Relaxed structures: amorphous SiO2/HfO2 with an oxide layer of 75% Sr and 25% Na

Each slab has the added oxide between SiO2 below and HfO2 above. Learned potentials melted, quenched and relaxed it. DFT then relaxed only its middle, for up to 12 steps.

A slab (Hf24Na2O103Si24Sr6), relaxed in r2SCAN:
159
Lattice="10.5 0 0 0 10.5 0 0 0 29" pbc="T T F"
O 7.487 4.775 5.308
O 4.785 4.361 5.417
O 6.222 2.207 5.58
O 9.976 4.324 5.741
O 2.153 3.563 5.777
O 9.567 6.902 5.773
Si 6.265 3.812 5.866
O 1.538 8.068 5.993
O 0.274 1.742 6.067
Si 8.825 5.439 6.071
O 6.051 10.086 6.14
O 8.296 1.01 6.234
O 9.984 9.557 6.162
Si 0.625 3.317 6.311
Si 3.409 4.463 6.3
O 2.889 5.972 6.322
O 4.306 8.141 6.397
Si 10.488 8.053 6.511
Si 6.728 1.001 6.564
Si 9.77 0.587 6.654
Si 2.859 7.511 6.761
Si 5.507 8.925 7.143
O 6.395 3.799 7.486
O 8.242 5.737 7.557
O 6.797 7.999 7.581
O 3.838 4.085 7.834
O 0.604 3.731 7.865
O 6.477 1.127 8.192
O 0.049 7.833 8.163
O 9.853 0.628 8.261
O 2.609 7.785 8.345
Si 7.15 6.618 8.374
Si 5.287 4.387 8.496
O 4.895 9.647 8.461
O 5.663 5.964 8.562
O 1.497 10.136 8.882
Si 1.318 8.525 8.979
Si 5.691 0.265 9.334
Si 0.318 0.636 9.536
Si 0.768 3.773 9.471
O 0.747 2.204 9.906
O 7.867 6.543 9.863
O 4.899 3.974 10.04
O 2.175 4.364 10.05
O 10.048 4.746 9.971
O 4.527 0.998 10.156
O 6.72 10.102 10.361
O 1.381 8.1 10.51
O 10.206 0.07 10.843
Si 8.992 5.687 10.779
Si 3.473 3.962 10.981
Sr 4.839 6.909 11.201
O 2.414 10.441 11.538
Si 3.72 0.958 11.559
O 3.101 2.49 11.633
O 8.089 4.715 11.723
O 8.54 8.863 11.665
O 9.825 6.671 11.779
Si 1.957 8.878 11.823
Si 7.107 9.559 11.855
O 3.76 4.979 12.176
O 3.161 8.039 12.417
O 6.053 8.504 12.422
Si 9.643 8.115 12.529
Sr 0.379 1.3 12.673
O 0.619 8.817 12.795
O 7.226 0.281 12.906
O 4.521 0.749 12.878
O 10.068 3.518 13.201
Si 8.571 4.039 13.155
O 7.384 2.897 13.47
Na 3.702 2.524 13.994
Si 7.633 1.353 14.063
O 9.127 8.002 14.06
Sr 2.26 6.776 14.323
O 9.161 1.169 14.417
O 8.303 5.092 14.358
Sr 5.19 9.682 14.509
O 1.158 0.807 14.993
O 2.788 9.066 15.096
O 6.673 1.118 15.358
Sr 6.105 4.432 15.357
Hf 8.94 6.674 15.506
Na 9.811 9.836 15.511
O 3.937 5.687 15.644
Si 2.319 10.467 15.681
O 3.614 1.012 15.763
Sr 10.365 2.852 15.794
O 0.324 6.041 15.777
O 7.004 6.681 16.074
O 8.286 2.957 16.976
O 9.487 7.949 17.087
O 8.778 0.039 17.393
Hf 7.241 1.283 17.432
O 5.371 2.344 17.433
O 2.113 10.342 17.357
O 1.935 4.843 17.524
O 5.582 10.231 17.469
O 5.539 4.912 17.619
Hf 3.691 6.008 17.555
O 8.913 5.45 17.657
Hf 3.962 0.928 17.753
Hf 0.372 6.412 17.866
O 2.252 7.471 17.881
Hf 6.986 6.359 18.028
O 5.096 7.398 18.221
O 0.153 2.771 18.449
Hf 8.877 3.726 18.862
Hf 9.081 9.231 18.874
O 3.438 2.419 19.03
Hf 5.425 3.566 19.095
Hf 1.801 3.666 19.111
O 7.454 7.94 19.099
Hf 1.789 9.137 19.055
Hf 5.708 9.079 19.116
O 7.232 2.497 19.198
O 0.183 7.883 19.272
O 3.757 10.055 19.436
O 3.726 4.994 19.488
O 0.241 5.106 19.534
O 0.256 10.361 19.519
O 7.257 10.372 19.53
O 7.157 4.999 19.559
O 1.972 3.882 21.171
O 5.475 3.879 21.17
O 8.97 3.881 21.169
O 1.977 9.132 21.175
O 5.47 9.13 21.169
O 8.972 9.13 21.172
O 1.972 1.159 21.367
O 5.47 1.158 21.368
O 8.972 1.157 21.366
O 1.973 6.41 21.366
O 5.473 6.407 21.363
O 8.973 6.409 21.366
Hf 0.222 0.047 21.656
Hf 3.721 0.045 21.657
Hf 7.22 0.045 21.654
Hf 0.222 5.297 21.653
Hf 3.722 5.295 21.652
Hf 7.221 5.295 21.652
Hf 1.972 2.632 22.756
Hf 5.472 2.633 22.756
Hf 8.971 2.633 22.753
Hf 1.974 7.881 22.758
Hf 5.473 7.882 22.754
Hf 8.973 7.882 22.757
O 0.219 3.929 23.127
O 3.723 3.928 23.128
O 7.222 3.929 23.13
O 0.221 9.178 23.131
O 3.725 9.177 23.134
O 7.219 9.178 23.128
O 0.221 1.488 23.181
O 3.72 1.486 23.183
O 7.222 1.487 23.178
O 0.223 6.736 23.18
O 3.724 6.734 23.179
O 7.223 6.736 23.178

A slab (Hf24Na2O103Si24Sr6), relaxed in r2SCAN:
159
Lattice="10.5 0 0 0 10.5 0 0 0 29" pbc="T T F"
O 8.751 1.072 5.29
O 0.899 1.515 5.407
O 9.747 3.645 5.498
O 7.981 8.925 5.568
O 6.188 0.344 5.768
O 3.649 1.097 5.822
O 9.071 6.394 5.774
Si 9.928 2.061 5.878
Si 7.746 10.481 6.007
O 7.373 4.471 6.146
Si 8.949 4.845 6.279
Si 2.13 1.106 6.405
Si 8.864 7.868 6.449
O 10.311 8.581 6.528
Si 5.07 1.144 6.62
O 5.533 2.681 6.787
O 1.906 10.106 6.982
Si 6.373 3.944 7.297
O 9.815 1.931 7.507
O 2.064 2.247 7.539
O 8.029 0.079 7.613
O 5.334 5.141 7.638
Si 0.784 9.171 7.665
O 9.45 4.824 7.836
O 8.181 7.773 7.934
O 4.922 0.519 8.12
Si 9.256 0.728 8.446
O 1.421 7.861 8.351
O 7.304 3.575 8.591
O 10.433 10.126 8.677
O 3.167 4.187 8.787
Si 4.35 5.271 8.906
Si 2.384 2.801 9.002
O 3.718 6.763 8.986
Si 8.468 4.59 9.097
Si 7.864 7.517 9.481
O 7.711 5.905 9.628
Si 2.27 7.276 9.594
Si 4.539 0.664 9.679
O 8.713 1.323 9.838
O 3.258 1.664 9.798
O 1.01 2.899 9.844
O 6.492 8.29 9.752
O 1.457 6.029 10.221
O 4.363 9.646 10.234
O 5.131 4.961 10.304
O 9.272 4.077 10.394
O 8.989 7.977 10.544
O 5.675 1.297 10.649
O 2.348 8.313 10.851
Si 5.459 8.651 10.937
Si 0.115 3.453 11.044
Si 8.957 1.108 11.407
O 4.989 7.229 11.552
O 9.882 10.328 11.551
Si 4.719 5.618 11.761
Si 1.428 5.809 11.859
O 9.926 2.312 12.024
O 3.145 5.294 11.999
O 1.024 4.203 12.125
Na 7.731 4.74 12.131
O 10.218 6.197 12.055
Si 9.076 7.348 12.072
O 6.2 9.597 12.062
Si 6.047 0.749 12.156
O 7.634 1.237 12.318
Si 2.455 8.424 12.495
O 7.696 6.872 12.65
O 5.508 4.939 12.99
O 1.762 7.011 12.987
O 1.5 9.68 13.004
Si 10.4 9.863 13.018
O 9.68 8.432 13.188
O 3.81 8.731 13.225
O 5.131 1.28 13.324
Sr 3.636 3.219 13.664
Na 5.86 7.754 13.748
O 9.902 0.426 14.102
O 9.072 4.34 14.095
Hf 9.922 2.609 14.315
O 1.287 2.846 14.776
Sr 10.437 6.503 14.772
Sr 6.938 4.539 15.229
Sr 3.351 9.676 15.305
Sr 8.012 10.153 15.587
O 8.563 2.166 15.715
O 4.788 3.286 15.844
O 8.718 7.826 15.844
O 1.619 8.047 15.919
O 5.346 8.487 16.021
Sr 1.697 2.469 17.091
O 3.733 1.073 17.367
O 10.261 0.898 17.459
O 6.846 0.991 17.479
Hf 5.305 2.468 17.5
O 7.065 3.585 17.531
O 10.183 3.656 17.454
O 6.906 6.211 17.48
O 10.482 6.22 17.48
O 3.499 6.767 17.74
Hf 8.722 7.392 17.707
Hf 8.741 2.35 17.779
Hf 1.516 7.631 17.771
Hf 5.418 7.683 17.758
O 7.323 8.771 18.213
O 10.159 8.616 18.469
O 2.032 9.437 18.502
O 4.914 3.96 18.829
O 1.895 4.098 18.843
O 4.957 9.267 18.964
Hf 3.471 0.158 19.133
Hf 6.964 4.93 19.126
Hf 10.46 4.866 19.055
Hf 0.135 10.427 19.093
Hf 3.424 5.32 19.193
Hf 6.772 10.413 19.163
O 8.674 0.868 19.522
O 8.682 3.725 19.45
O 8.655 6.266 19.542
O 1.713 1.193 19.625
O 5.236 1.276 19.614
O 5.322 6.385 19.64
O 1.648 6.488 19.646
O 3.45 5.216 21.266
O 6.951 5.218 21.264
O 10.458 5.224 21.268
O 3.452 10.468 21.261
O 6.956 10.467 21.262
O 10.45 10.473 21.263
O 3.453 2.494 21.458
O 6.955 2.494 21.457
O 10.453 2.501 21.454
O 3.453 7.743 21.46
O 6.955 7.743 21.458
O 10.455 7.749 21.457
Hf 1.701 1.383 21.744
Hf 5.203 1.381 21.745
Hf 8.705 1.381 21.747
Hf 5.203 6.63 21.749
Hf 8.705 6.632 21.748
Hf 1.703 6.631 21.752
Hf 3.452 3.965 22.849
Hf 6.954 3.965 22.847
Hf 10.454 3.967 22.849
Hf 3.454 9.217 22.846
Hf 6.955 9.216 22.847
Hf 10.454 9.219 22.847
O 1.702 0.011 23.216
O 5.203 0.009 23.218
O 8.702 0.01 23.222
O 1.704 5.26 23.228
O 5.202 5.258 23.221
O 8.701 5.259 23.219
O 1.701 2.817 23.273
O 5.204 2.817 23.271
O 8.705 2.818 23.275
O 1.704 8.071 23.276
O 5.204 8.068 23.272
O 8.705 8.068 23.274

A slab (Hf24Na2O103Si24Sr6), relaxed in r2SCAN:
159
Lattice="10.5 0 0 0 10.5 0 0 0 30" pbc="T T F"
O 8.5 3.417 5.438
O 6.526 1.433 5.956
Si 7.221 2.867 6.357
O 3.839 0.305 6.526
O 5.876 3.805 6.57
Si 9.366 3.855 6.827
Si 5.399 0.698 6.922
O 0.466 3.497 7.047
O 9.153 5.465 6.979
O 6.089 9.77 7.19
O 1.533 9.385 7.377
Si 2.679 0.043 7.673
O 8.234 2.994 7.709
O 3.312 3.668 7.67
O 7.688 7.738 7.768
O 1.906 1.447 7.905
Si 4.943 3.433 7.881
Si 1.785 3.06 7.972
O 5.182 1.82 8.113
Si 8.811 6.591 8.1
O 10.291 7.312 8.293
Si 6.584 8.789 8.357
Si 1.046 8.331 8.556
O 2.461 7.602 8.999
O 5.242 8.067 8.98
O 3.459 9.999 9.019
O 5.672 4.279 9.06
O 8.081 5.749 9.298
O 7.314 9.8 9.406
O 1.367 3.552 9.468
Si 3.756 8.474 9.551
O 0.505 9.265 9.77
Si 6.753 5.044 10.117
Si 1.49 3.93 11.029
Si 7.541 10.148 10.958
O 5.515 5.523 11.127
Si 10.255 8.642 11.138
O 9.568 7.112 11.153
O 3.913 8.416 11.153
O 7.897 4.752 11.294
O 0.16 4.781 11.398
O 2.824 4.822 11.35
O 8.986 9.596 11.438
O 7.455 1.185 11.472
O 4.435 0.363 11.73
Si 9.28 5.573 11.684
O 6.451 9.211 11.72
O 4.667 3.065 11.75
O 1.462 2.576 11.924
Si 4.357 4.666 11.939
Si 4.837 9.322 12.166
O 0.812 8.693 12.337
Si 4.575 1.696 12.625
Si 7.457 1.641 13.087
O 7.96 3.168 13.281
O 9.11 5.587 13.332
Si 1.665 1.927 13.406
O 5.887 1.585 13.54
O 4.336 5.096 13.5
O 0.92 0.5 13.588
O 3.283 1.717 13.612
O 4.888 8.931 13.68
Si 0.821 9.346 13.857
O 8.284 0.661 13.991
Sr 7.626 8.864 13.96
Si 8.165 4.48 14.206
O 6.783 5.285 14.519
O 1.237 2.901 14.605
O 9.935 8.992 14.616
O 1.99 8.763 14.762
Sr 0.733 5.244 14.901
Si 5.166 4.981 14.959
O 8.995 4.138 15.521
O 5.028 3.537 15.592
Sr 9.866 1.557 15.754
Sr 4.043 8.435 15.895
O 4.823 6.166 15.979
O 6.666 8.828 16.121
Sr 3.322 1.954 16.181
Na 6.94 6.675 16.498
Sr 0.422 8.608 16.795
O 1.318 0.562 16.913
Na 6.78 2.953 16.892
O 1.234 6.266 16.87
O 5.168 0.375 16.96
O 7.958 0.562 16.994
Si 6.626 10.121 17.044
O 3.188 1.895 18.636
O 10.034 1.924 18.618
O 3.293 7.16 18.596
O 9.774 7.258 18.596
O 3.13 4.625 18.71
O 6.679 4.551 18.693
O 6.641 7.035 18.71
O 6.618 9.736 18.678
O 10.092 4.712 18.812
Hf 1.426 5.874 18.774
O 3.116 9.858 18.777
O 10.107 9.889 18.792
Hf 1.36 0.665 18.903
O 6.582 1.783 18.867
Hf 4.793 0.685 19.137
Hf 8.433 0.732 19.113
Hf 4.855 5.906 19.058
Hf 8.373 5.91 19.232
Hf 10.158 3.283 20.248
O 1.321 7.365 20.195
Hf 3.085 8.476 20.228
Hf 6.598 3.235 20.299
Hf 3.071 3.281 20.257
Hf 6.605 8.429 20.306
Hf 10.081 8.5 20.265
O 1.364 2.124 20.387
O 4.873 7.324 20.53
O 4.803 2.139 20.577
O 8.399 2.156 20.555
O 1.391 4.628 20.703
O 4.881 4.661 20.68
O 8.328 7.324 20.674
O 1.355 9.846 20.7
O 4.916 9.862 20.701
O 8.312 9.877 20.688
O 8.339 4.628 20.771
O 3.108 3.473 22.396
O 6.605 3.477 22.399
O 10.111 3.481 22.394
O 3.11 8.725 22.387
O 6.61 8.729 22.391
O 10.109 8.731 22.395
O 3.111 0.752 22.59
O 6.612 0.756 22.584
O 10.111 0.757 22.581
O 3.109 5.999 22.583
O 6.611 6.004 22.586
O 10.108 6.008 22.593
Hf 1.356 4.889 22.878
Hf 4.859 4.884 22.877
Hf 8.36 4.891 22.88
Hf 1.36 10.139 22.873
Hf 4.861 10.138 22.873
Hf 8.361 10.14 22.874
Hf 3.11 2.222 23.98
Hf 6.611 2.222 23.98
Hf 10.111 2.224 23.976
Hf 3.111 7.473 23.971
Hf 6.611 7.475 23.974
Hf 10.11 7.478 23.98
O 8.362 3.516 24.35
O 1.362 8.768 24.346
O 4.859 8.767 24.345
O 8.359 8.769 24.348
O 1.359 1.074 24.402
O 4.863 1.075 24.401
O 8.361 1.074 24.402
O 1.356 3.516 24.352
O 4.856 3.517 24.356
O 1.362 6.327 24.404
O 4.86 6.326 24.397
O 8.358 6.328 24.408

A slab (Hf24Na2O103Si24Sr6), relaxed in r2SCAN:
159
Lattice="10.5 0 0 0 10.5 0 0 0 29" pbc="T T F"
O 1.021 2.878 5.421
O 8.848 3.365 5.401
O 8.934 8.699 5.548
O 9.662 0.844 5.552
O 3.728 3.622 5.587
O 1.872 5.429 5.608
O 8.555 5.945 5.631
O 5.6 1.878 5.889
Si 10.038 2.383 5.941
O 6.349 4.383 5.883
Si 2.183 3.877 6.016
Si 7.954 4.515 6.147
O 3.03 7.819 6.235
Si 5.149 3.364 6.335
Si 9.135 7.288 6.35
Si 8.817 10.15 6.283
O 4.617 9.996 6.404
O 7.244 10.468 6.4
O 0.26 7.228 6.528
Si 1.817 6.752 6.563
Si 5.798 0.552 6.78
Si 4.233 8.568 7.07
O 5.679 7.827 7.265
O 10.024 2.492 7.569
O 2.139 3.711 7.637
O 8.223 7.359 7.709
O 8.171 4.303 7.763
O 9.385 9.998 7.785
O 4.959 3.397 7.963
O 2.187 6.271 8.075
O 5.723 0.973 8.362
Si 6.803 7.678 8.434
Si 9.48 3.697 8.511
O 0.044 4.913 8.613
O 3.749 8.803 8.584
O 1.15 9.013 8.582
Si 1.66 4.864 8.67
Si 5.335 2.381 9.139
Si 10.202 9.527 9.066
Si 2.46 8.928 9.515
O 6.402 6.583 9.607
O 6.901 8.835 9.574
O 9.534 8.264 9.776
O 6.619 2.72 10.008
O 9.158 3.145 9.965
O 4.048 2.366 10.139
O 2.395 4.569 10.081
O 10.402 0.17 10.193
O 2.549 10.357 10.289
O 1.445 2.214 10.501
Na 7.061 0.151 10.723
Si 2.741 3.132 10.747
O 2.361 7.835 10.733
Si 1.247 0.676 10.964
Si 7.911 2.986 10.988
Si 6.542 7.626 10.955
O 0.145 6.251 11.101
Si 9.603 7.53 11.184
O 8.109 7.479 11.734
O 7.787 4.428 11.756
Si 1.358 7.129 11.839
O 5.882 8.838 11.876
O 8.051 1.744 11.951
O 5.939 6.403 12.046
O 0.145 8.304 12.237
O 2.908 3.316 12.36
O 5.423 3.787 12.402
O 1.432 0.417 12.511
Sr 3.858 9.954 12.472
Si 6.495 4.987 12.565
O 2.051 6.599 13.124
Si 4.285 3.001 13.231
O 4.623 1.473 13.413
Sr 6.765 7.906 14.059
O 6.781 5.171 14.161
Sr 7.984 1.766 14.293
Sr 0.813 9.566 14.297
Sr 1.592 4.597 14.44
O 4.026 3.784 14.65
O 3.206 9.328 14.771
O 10.041 3.271 14.858
O 6.85 10.212 15.316
O 10.128 0.682 15.433
O 5.097 6.707 15.421
Na 4.566 0.787 15.548
Hf 5.472 4.725 15.705
Si 0.018 2.174 15.922
O 6.69 3.09 15.959
Hf 3.678 7.938 16.015
O 2.25 6.449 16.087
O 1.611 2.449 16.273
O 8.086 8.179 17.073
O 5.212 8.85 17.138
Hf 6.999 9.845 17.208
O 9.58 2.328 17.319
O 3.892 4.593 17.536
O 6.424 5.078 17.535
O 4.234 1.478 17.694
Hf 7.652 3.256 17.685
O 8.911 5.005 17.684
O 2.961 8.084 17.949
O 7.239 1.257 18.025
Hf 2.335 6.033 18.04
Hf 2.554 2.532 18.087
Hf 7.688 6.615 18.175
O 1.365 4.213 18.552
O 1.256 1.182 18.807
O 0.658 6.699 18.808
Hf 9.854 1.403 19.202
Hf 5.048 4.852 19.24
O 6.001 6.813 19.239
Hf 4.657 8.485 19.184
O 6.117 9.909 19.216
Hf 5.375 1.321 19.298
O 6.286 3.217 19.271
Hf 10.146 5.015 19.279
Sr 1.049 9.026 19.407
O 9.215 10.153 19.604
O 9.017 3.198 19.719
O 3.561 6.389 19.71
O 3.734 3.097 19.758
O 8.769 6.504 19.788
O 3.583 10.078 19.815
O 4.909 1.37 21.399
O 10.156 1.367 21.379
O 4.907 4.869 21.398
O 10.156 4.862 21.383
O 4.909 8.364 21.397
O 10.156 8.368 21.381
O 2.381 1.366 21.586
O 7.627 1.363 21.582
O 2.382 4.863 21.588
O 7.627 4.865 21.576
O 2.383 8.368 21.587
O 7.628 8.363 21.573
Hf 3.498 3.114 21.884
Hf 8.745 3.115 21.861
Hf 3.499 6.616 21.881
Hf 8.747 6.614 21.861
Hf 3.497 10.117 21.88
Hf 8.745 10.114 21.86
Hf 0.904 1.364 22.969
Hf 6.163 1.362 22.98
Hf 0.908 4.861 22.971
Hf 6.164 4.864 22.977
Hf 0.908 8.365 22.968
Hf 6.165 8.361 22.976
O 10.114 3.114 23.336
O 10.115 6.615 23.335
O 10.112 10.12 23.334
O 2.056 3.111 23.405
O 4.869 3.118 23.357
O 7.312 3.115 23.394
O 2.054 6.614 23.398
O 4.868 6.615 23.357
O 7.312 6.614 23.392
O 2.053 10.114 23.401
O 4.868 10.117 23.352
O 7.311 10.108 23.394

A slab (Hf24Na2O103Si24Sr6), relaxed in r2SCAN:
159
Lattice="10.5 0 0 0 10.5 0 0 0 29" pbc="T T F"
O 0.058 4.29 5.149
O 0.013 8.662 5.141
O 8.322 10.027 5.22
O 9.067 2.102 5.258
O 1.52 6.485 5.392
O 8.272 7.332 5.415
O 6.614 1.457 5.539
O 2.605 4.09 5.514
O 2.578 8.879 5.481
O 8.034 4.657 5.611
Si 9.26 3.594 5.818
Si 9.034 8.709 5.791
Si 8.101 0.973 5.894
Si 1.323 4.971 5.889
Si 1.286 8.006 5.869
O 4.821 10.1 5.904
O 4.25 2.17 5.998
O 4.728 7.453 6.035
O 4.949 4.838 6.337
Si 3.943 8.838 6.331
Si 5.319 1.043 6.394
Si 3.852 3.66 6.426
Si 8.076 6.075 6.418
Si 5.199 6.271 7.041
O 6.773 6.34 7.302
O 9.481 3.463 7.435
O 9.126 8.83 7.415
O 8.233 0.871 7.517
O 1.112 4.947 7.517
O 9.29 6.03 7.5
O 1.049 8.034 7.482
O 3.565 8.89 7.91
O 5.707 0.946 7.984
O 3.523 3.583 7.987
Si 10.117 4.784 8.139
Si 10.39 8.672 8.418
O 4.507 6.543 8.489
Si 7.152 0.854 8.736
O 1.491 1.993 8.763
O 0.17 10.155 8.989
Si 4.001 7.977 9.158
Si 2.733 3.008 9.317
O 7.371 9.852 9.38
Si 0.635 1.018 9.693
O 9.751 5.074 9.707
O 10.191 7.717 9.664
O 5.386 8.331 9.918
O 7.379 1.835 10.023
O 2.333 4.234 10.244
O 2.835 7.698 10.184
O 3.554 1.95 10.347
O 9.963 1.996 10.251
O 7.803 7.159 10.262
Si 6.926 8.619 10.386
Si 9.336 6.535 10.451
O 1.504 0.443 10.943
Si 8.608 1.959 11.119
Sr 4.179 5.863 11.107
Sr 1.047 8.499 11.549
Si 2.837 1.182 11.63
O 10.019 6.496 11.885
O 6.958 9.083 11.886
O 8.322 3.288 12.013
O 3.774 10.434 12.13
O 8.822 0.739 12.179
Na 5.975 0.571 12.316
Sr 1.131 4.182 12.385
O 2.314 2.043 12.848
O 4.238 7.864 12.794
O 3.539 4.844 13.084
O 5.99 3.777 13.154
Si 3.575 9.213 13.303
Si 7.536 3.364 13.495
O 1.986 9.076 13.649
Si 8.696 0.852 13.845
O 7.319 1.785 13.939
Sr 6.431 7.993 13.907
Si 4.795 4.564 14.014
O 9.95 1.63 14.501
O 8.276 9.94 14.472
O 8.457 4.073 14.575
O 5.638 5.851 14.56
O 4.293 9.829 14.643
O 0.871 4.662 14.728
Sr 1.857 0.836 15.071
Sr 1.652 6.981 15.294
O 4.408 3.888 15.48
Hf 10.19 3.583 15.706
O 3.92 7.158 16.209
O 6.285 8.693 16.313
Na 5.743 2.096 16.448
O 9.828 8.859 16.53
Hf 7.969 9.673 16.515
Hf 5.052 5.48 16.564
Hf 4.228 9.118 16.639
O 0.944 2.313 16.821
O 2.142 9.487 16.755
O 7.67 1.02 17.113
O 6.771 4.586 17.051
O 10.055 4.664 17.36
O 4.411 0.495 17.467
O 1.222 7.05 17.609
Hf 0.601 9.005 17.965
Hf 8.139 4.419 18.402
O 4.288 5.486 18.401
O 8.1 9.384 18.548
O 9.148 2.667 18.703
O 4.075 8.714 18.747
Hf 0.748 2.215 18.788
O 8.906 6.18 18.846
O 10.315 0.325 18.854
Hf 0.517 5.964 19.037
Hf 8.242 0.876 19.091
Hf 4.192 0.131 19.399
O 2.356 1.181 19.604
O 1.301 4.058 19.62
Hf 4.32 6.881 19.689
O 6.312 7.286 19.691
O 10.442 7.939 19.701
O 6.141 0.638 19.779
Hf 8.249 7.815 19.787
O 7.007 4.19 20.006
O 2.274 6.724 20.284
O 8.229 1.606 21.008
O 0.267 2.166 21.162
O 3.231 9.913 21.188
O 10.464 5.533 21.3
O 8.188 6.561 21.381
O 8.36 9.391 21.437
O 4.771 5.775 21.498
O 5.676 9.149 21.579
Hf 1.279 3.944 21.743
Hf 6.705 0.495 21.846
Hf 1.565 0.598 21.779
Hf 6.263 4.256 21.764
O 5.568 2.334 21.919
Hf 1.171 7.205 22
O 0.713 9.174 22.115
O 2.592 2.494 22.27
Hf 6.843 7.678 22.526
Hf 9.263 2.18 22.689
O 2.207 5.4 22.749
O 7.896 3.675 22.811
Hf 9.051 5.487 22.906
Hf 4.051 9.315 22.982
Hf 9.436 9.458 23.148
O 6.773 5.751 23.213
O 2.754 7.728 23.208
O 0.083 0.73 23.299
O 10.359 3.868 23.332
Hf 4.061 5.988 23.312
O 8.085 0.636 23.355
Hf 4.178 2.085 23.352
O 10.134 7.147 23.392
O 2.856 0.377 23.512
O 5.369 0.395 23.472
O 5.14 7.701 23.745
O 4.508 4.035 23.827
O 7.902 8.436 23.919

A slab (Hf24Na2O103Si24Sr6), relaxed in r2SCAN:
159
Lattice="10.5 0 0 0 10.5 0 0 0 29" pbc="T T F"
O 4.976 3.59 5.34
O 7.311 4.863 5.392
O 5.118 6.359 5.4
O 5.819 0.955 5.541
O 6.064 8.851 5.452
O 8.697 2.614 5.646
O 8.28 0.032 5.673
O 0.345 1.408 5.719
O 3.318 1.573 5.818
Si 5.746 4.946 5.856
Si 4.845 2.131 6.092
O 9.864 5.05 6.149
Si 5.002 7.804 6.13
O 3.46 8.271 6.055
Si 6.719 10.214 6.077
Si 9.296 1.217 6.222
Si 8.514 4.124 6.204
Si 1.825 1.175 6.396
O 1.703 10.051 6.402
O 1.164 7.209 6.607
Si 2.095 8.552 6.882
Si 0.31 5.913 7.181
O 5.679 4.941 7.489
O 5.481 2.404 7.602
O 1.847 2.175 7.684
O 7.958 3.794 7.7
O 5.318 7.782 7.73
O 6.62 9.999 7.714
O 9.252 0.925 7.852
O 1.253 4.799 7.914
Si 6.4 3.652 8.173
O 9.771 6.56 8.207
O 2.117 8.838 8.48
Si 1.799 3.466 8.663
Si 5.643 9.071 8.663
O 8.858 8.914 8.881
O 4.357 10.012 8.981
Si 9.019 0.031 9.201
Si 9.025 7.396 9.337
O 3.116 3.834 9.496
O 7.581 6.644 9.628
Si 2.951 9.611 9.64
O 0.754 2.801 9.813
O 6.48 3.675 9.763
O 2.341 0.561 9.909
O 10.343 0.25 10.09
O 6.296 8.771 10.08
O 7.815 0.562 10.16
Si 1.025 1.272 10.518
O 9.911 7.355 10.715
O 3 6.078 10.786
Si 6.61 7.363 10.772
O 3.184 8.678 10.943
Si 3.219 4.488 11.011
Sr 9.738 4.417 11.334
Si 6.169 3.592 11.364
O 5.242 6.936 11.493
O 4.651 4.059 11.604
Si 7.548 0.972 11.726
Si 3.595 7.278 11.719
O 6.311 2.02 11.767
O 2.096 4.016 12.037
O 7.672 7.419 11.981
O 1.268 1.379 12.067
O 7.196 4.561 12.148
O 8.87 1.786 12.233
Si 9.32 7.506 12.247
O 7.236 10.214 12.701
O 9.67 6.204 13.044
O 9.466 8.897 13.064
O 3.085 7.312 13.216
O 10.27 3.578 13.403
Hf 1.729 2.733 13.57
Si 9.437 2.223 13.736
Hf 6.995 6.015 13.758
Si 8.031 9.325 13.869
O 0.116 1.293 14.393
O 7.276 7.99 14.359
Sr 2.042 9.788 14.417
O 3.084 1.616 14.501
O 5.234 5.924 14.485
O 8.316 2.421 14.83
O 4.167 8.866 15.213
O 8.245 10.209 15.155
O 1.806 3.761 15.322
O 7.929 5.404 15.258
Sr 10.406 5.4 15.318
Hf 3.76 7.043 15.39
Sr 5.534 0.377 15.915
O 1.816 7.113 16.107
Hf 9.166 1.125 16.355
Hf 2.509 2.202 16.454
Na 6.928 3.777 16.484
O 2.241 0.271 16.564
Sr 7.012 7.137 16.906
O 0.337 2.042 17.11
O 4.583 6.402 17.213
O 7.641 1.756 17.269
O 4.381 2.375 17.27
O 5.916 9.266 17.457
O 9.847 9.98 17.545
O 9.996 6.212 17.627
Hf 1.208 7.226 18.103
Hf 1.124 0.287 18.313
O 7.353 5.129 18.501
O 1.856 8.997 18.602
Na 0.977 3.857 18.68
O 2.271 2.008 18.752
O 2.362 5.822 18.848
Hf 4.311 5.939 19.136
O 7.72 7.939 19.153
Hf 4.113 2.267 19.308
Hf 6.05 9.342 19.324
Hf 8.899 5.922 19.375
Hf 9.13 9.403 19.447
Sr 7.874 2.62 19.485
O 7.596 0.092 19.554
O 5.005 0.62 19.821
O 4.88 4.071 19.77
O 10.291 7.607 19.82
O 10.419 0.486 19.925
O 9.818 4.241 19.894
O 5.046 7.6 19.889
O 3.707 9.381 21.549
O 8.956 9.38 21.547
O 3.707 2.372 21.556
O 8.958 2.367 21.556
O 3.71 5.864 21.551
O 8.957 5.869 21.551
O 6.233 2.366 21.745
O 0.98 5.867 21.748
O 0.98 9.371 21.745
O 6.23 9.366 21.748
O 0.983 2.37 21.755
O 6.231 5.862 21.752
Hf 5.114 0.617 22.037
Hf 10.364 0.62 22.04
Hf 5.114 4.113 22.042
Hf 10.366 4.116 22.043
Hf 5.12 7.615 22.038
Hf 10.367 7.619 22.035
Hf 2.451 2.368 23.142
Hf 7.698 2.364 23.138
Hf 2.452 5.867 23.134
Hf 7.702 5.863 23.137
Hf 2.451 9.371 23.132
Hf 7.703 9.368 23.134
O 3.74 0.62 23.511
O 8.989 0.616 23.512
O 3.742 4.118 23.515
O 8.99 4.118 23.511
O 3.744 7.62 23.504
O 8.994 7.62 23.504
O 1.298 0.617 23.566
O 6.547 0.617 23.563
O 1.302 4.12 23.569
O 6.55 4.112 23.567
O 1.305 7.619 23.557
O 6.555 7.614 23.563
